Relaxed structures: Fm-3m TiN(100) on R-3m RbSmO2(0001)

10 cells of TiN(100) on 8 of RbSmO2(0001), with [011] along [1-100]; the film is strained by +3.4% and −4.5% in the plane and +0.3% along its normal. The learned potential PET-MAD placed the film on the substrate, for up to three pairs of terminations. DFT then relaxed up to 6 Å on each side of the interface, with the rest of the substrate held and the rest of the film rigid, and the same atoms of each slab alone.

The strained slab of Fm-3m TiN(100) alone (60 N and 60 Ti atoms), relaxed in r2SCAN+rVV10:
120
Lattice="-5.358 -3.0935 0 7.1441 -12.3739 0 0 0 24" pbc="T T F"
N 2.573 -13.304 6.672
N 5.252 -11.757 6.672
N 1.144 -10.829 6.671
N 3.823 -9.283 6.672
N -0.285 -8.355 6.671
N 2.394 -6.808 6.672
N -1.714 -5.88 6.672
N 0.965 -4.333 6.672
N -3.143 -3.405 6.672
N -0.463 -1.858 6.672
Ti 1.948 -15.315 6.845
Ti 4.627 -13.768 6.845
Ti 0.519 -12.84 6.845
Ti 3.198 -11.293 6.845
Ti -0.91 -10.366 6.845
Ti 1.769 -8.819 6.845
Ti -2.339 -7.891 6.845
Ti 0.34 -6.344 6.845
Ti -3.768 -5.416 6.845
Ti -1.089 -3.869 6.845
N 1.948 -15.315 8.819
N 4.627 -13.768 8.819
N 0.519 -12.84 8.819
N 3.198 -11.293 8.819
N -0.91 -10.365 8.819
N 1.769 -8.818 8.819
N -2.339 -7.89 8.819
N 0.34 -6.344 8.819
N -3.767 -5.416 8.819
N -1.088 -3.869 8.819
Ti 2.573 -13.304 8.865
Ti 5.252 -11.757 8.865
Ti 1.144 -10.829 8.865
Ti 3.823 -9.282 8.865
Ti -0.285 -8.354 8.865
Ti 2.394 -6.807 8.865
Ti -1.713 -5.879 8.865
Ti 0.965 -4.333 8.865
Ti -3.142 -3.405 8.865
Ti -0.463 -1.858 8.865
Ti 1.948 -15.314 10.912
Ti 4.627 -13.768 10.912
Ti 0.519 -12.839 10.912
Ti 3.198 -11.293 10.912
Ti -0.91 -10.365 10.912
Ti 1.769 -8.818 10.912
Ti -2.338 -7.89 10.912
Ti 0.341 -6.343 10.912
Ti -3.767 -5.415 10.912
Ti -1.088 -3.869 10.912
N 2.573 -13.304 10.974
N 5.252 -11.757 10.974
N 1.144 -10.829 10.974
N 3.823 -9.282 10.974
N -0.284 -8.354 10.974
N 2.394 -6.807 10.974
N -1.713 -5.879 10.974
N 0.966 -4.333 10.974
N -3.142 -3.405 10.974
N -0.463 -1.858 10.974
N 1.95 -15.314 13.045
N 4.628 -13.767 13.045
N 0.521 -12.839 13.045
N 3.2 -11.292 13.045
N -0.908 -10.364 13.045
N 1.771 -8.818 13.045
N -2.337 -7.889 13.045
N 0.342 -6.343 13.045
N -3.766 -5.415 13.045
N -1.087 -3.868 13.045
Ti 2.572 -13.303 13.073
Ti 5.251 -11.756 13.073
Ti 1.143 -10.828 13.073
Ti 3.822 -9.281 13.073
Ti -0.286 -8.354 13.073
Ti 2.393 -6.807 13.073
Ti -1.714 -5.879 13.073
Ti 0.965 -4.332 13.073
Ti -3.143 -3.404 13.073
Ti -0.464 -1.857 13.073
Ti 1.947 -15.316 15.158
Ti 4.626 -13.769 15.158
N 2.574 -13.305 15.177
Ti 0.518 -12.841 15.158
N 5.253 -11.758 15.177
Ti 3.197 -11.294 15.158
N 1.145 -10.83 15.177
Ti -0.911 -10.366 15.158
N 3.824 -9.283 15.177
Ti 1.768 -8.819 15.158
N -0.284 -8.355 15.177
Ti -2.34 -7.891 15.158
N 2.395 -6.808 15.177
Ti 0.339 -6.345 15.158
N -1.713 -5.88 15.177
Ti -3.768 -5.417 15.158
N 0.966 -4.333 15.177
Ti -1.089 -3.87 15.158
N -3.142 -3.405 15.177
N -0.462 -1.859 15.177
Ti 2.574 -13.305 17.161
Ti 5.253 -11.759 17.161
Ti 1.145 -10.831 17.161
Ti 3.824 -9.284 17.161
Ti -0.284 -8.356 17.161
Ti 2.395 -6.809 17.161
Ti -1.713 -5.881 17.161
Ti 0.966 -4.334 17.161
Ti -3.142 -3.406 17.161
Ti -0.463 -1.859 17.161
N 1.951 -15.313 17.345
N 4.63 -13.767 17.345
N 0.522 -12.838 17.345
N 3.201 -11.292 17.345
N -0.907 -10.364 17.345
N 1.772 -8.817 17.345
N -2.336 -7.889 17.345
N 0.343 -6.342 17.345
N -3.764 -5.414 17.345
N -1.085 -3.867 17.345
